Relaxed structures: Fe3ZnSb8

In Fe3ZnSb8, one Sb atom in 16 (site 2 of 4) was replaced by Si, Cd or Sn. All runs used one cell of 24 atoms, in which the atoms and the lattice relaxed.

Fe3ZnSb8 (P2/m), spin-polarized, relaxed in PBEsol:
{"group": "P2/m", "cell": {"a": 5.778, "b": 3.283, "c": 13.047, "beta": 90.92}, "sites": [["Fe", "1a", 0, 0, 0], ["Fe", "2n", 0.4899, 0.5, 0.7551], ["Sb", "2m", 0.1871, 0, 0.6932], ["Sb", "2m", 0.2084, 0, 0.171], ["Sb", "2n", 0.2971, 0.5, 0.9304], ["Sb", "2n", 0.3376, 0.5, 0.418], ["Zn", "1c", 0, 0, 0.5]]}

Fe3ZnSb8 (P2/m), spin-polarized, relaxed in r2SCAN (doubtful):
{"group": "P2/m", "cell": {"a": 5.79, "b": 3.42, "c": 13.236, "beta": 90.42}, "sites": [["Fe", "1a", 0, 0, 0], ["Fe", "2n", 0.4925, 0.5, 0.7567], ["Sb", "2m", 0.1968, 0, 0.6925], ["Sb", "2m", 0.2061, 0, 0.175], ["Sb", "2n", 0.2962, 0.5, 0.931], ["Sb", "2n", 0.3351, 0.5, 0.4202], ["Zn", "1c", 0, 0, 0.5]]}

Si substituting for Sb (site 2 of 4) in Fe3ZnSb8 (P2/m), 1 in 16, spin-polarized, relaxed in PBEsol:
24
Lattice="0 -6.5028 0 5.7478 -3.2514 -0.0099 -0.2319 3.2514 12.9768" pbc="T T T"
Fe 0.011 -3.251 0.026
Fe 0.055 0 0.127
Sb 4.026 -8.113 0.922
Sb 4.026 -4.893 0.922
Si 1.268 -6.503 2.134
Sb 1.167 -3.251 2.237
Fe 2.811 -4.986 3.149
Fe 2.811 -1.516 3.149
Sb 4.639 -3.251 3.753
Sb 4.606 -6.503 3.998
Sb 1.816 -4.897 5.393
Sb 1.816 -1.606 5.393
Zn 5.588 -3.251 6.444
Zn -0.113 -3.251 6.513
Sb 3.651 -4.876 7.543
Sb 3.651 -1.627 7.543
Sb 0.896 -3.251 9.025
Sb 0.91 0 8.975
Fe 2.644 -4.876 9.813
Fe 2.644 -1.627 9.813
Sb 4.384 -3.251 10.756
Sb 4.368 0 10.805
Sb 1.502 -1.628 12.1
Sb 1.502 1.628 12.1

Si substituting for Sb (site 2 of 4) in Fe3ZnSb8 (P2/m), 1 in 16, spin-polarized, relaxed in r2SCAN (doubtful):
24
Lattice="0 -6.7872 0 5.772 -3.3936 0.0008 -0.2083 3.3936 13.2184" pbc="T T T"
Fe 0.001 -3.394 0.018
Fe 0.048 0 0.126
Sb 4.054 -8.453 0.918
Sb 4.054 -5.121 0.918
Si 1.231 -6.787 2.288
Sb 1.121 -3.394 2.308
Fe 2.819 -5.158 3.174
Fe 2.819 -1.629 3.174
Sb 4.69 -3.394 3.862
Sb 4.542 -6.787 4.105
Sb 1.847 -4.932 5.526
Sb 1.847 -1.855 5.526
Zn 0.032 0 6.466
Zn 5.497 -6.787 6.696
Sb 3.701 -4.934 7.676
Sb 3.701 -1.853 7.676
Sb 1.003 0 9.109
Sb 0.947 -3.394 9.187
Fe 2.679 -5.083 10.033
Fe 2.679 -1.705 10.033
Sb 4.444 -3.394 10.936
Sb 4.413 0 10.953
Sb 1.515 -1.676 12.351
Sb 1.515 1.676 12.351

Sn substituting for Sb (site 2 of 4) in Fe3ZnSb8 (P2/m), 1 in 16, spin-polarized, relaxed in PBEsol:
24
Lattice="0 -6.5443 0 5.7903 -3.2722 0.0098 -0.1889 3.2722 13.0582" pbc="T T T"
Fe 5.785 -6.544 0.019
Sb 4.06 -8.188 0.933
Sb 4.06 -4.901 0.933
Sn 1.223 -6.544 2.178
Sb 1.176 -3.272 2.247
Fe 2.931 -4.864 3.233
Fe 2.931 -1.68 3.233
Sb 4.633 -6.544 4.007
Sb 4.695 -3.272 3.991
Sb 1.872 -4.909 5.458
Sb 1.872 -1.635 5.458
Zn 5.683 -6.544 6.532
Zn -0.087 0 6.552
Sb 3.713 -4.9 7.604
Sb 3.713 -1.644 7.604
Sb 0.941 -3.272 9.048
Sb 0.946 0 9.067
Fe 2.688 -4.897 9.863
Fe 2.688 -1.647 9.863
Sb 4.421 -3.272 10.845
Sb 4.409 0 10.817
Sb 1.54 -1.64 12.157
Sb 1.54 1.64 12.157
Fe 5.573 0 13.028

Sn substituting for Sb (site 2 of 4) in Fe3ZnSb8 (P2/m), 1 in 16, spin-polarized, relaxed in r2SCAN (doubtful):
24
Lattice="0 -6.8661 0 5.807 -3.433 0.0158 -0.1764 3.433 13.285" pbc="T T T"
Sb 4.096 -8.589 0.927
Sb 4.096 -5.143 0.927
Sn 1.179 -6.866 2.295
Sb 1.193 -3.433 2.337
Fe 2.952 -5.142 3.251
Fe 2.952 -1.724 3.251
Sb 4.653 -6.866 4.094
Sb 4.633 -3.433 4.139
Sb 1.87 -5.326 5.577
Sb 1.87 -1.54 5.577
Zn 0.096 -3.433 6.568
Zn 5.512 -3.433 6.757
Sb 3.737 -5.323 7.734
Sb 3.737 -1.543 7.734
Sb 1.034 -3.433 9.173
Sb 0.971 0 9.226
Fe 2.697 -5.159 10.064
Fe 2.697 -1.707 10.064
Sb 4.45 0 10.937
Sb 4.423 -3.433 10.979
Sb 1.552 -1.718 12.378
Sb 1.552 1.718 12.378
Fe 5.613 -6.866 13.253
Fe -0.175 0 13.277
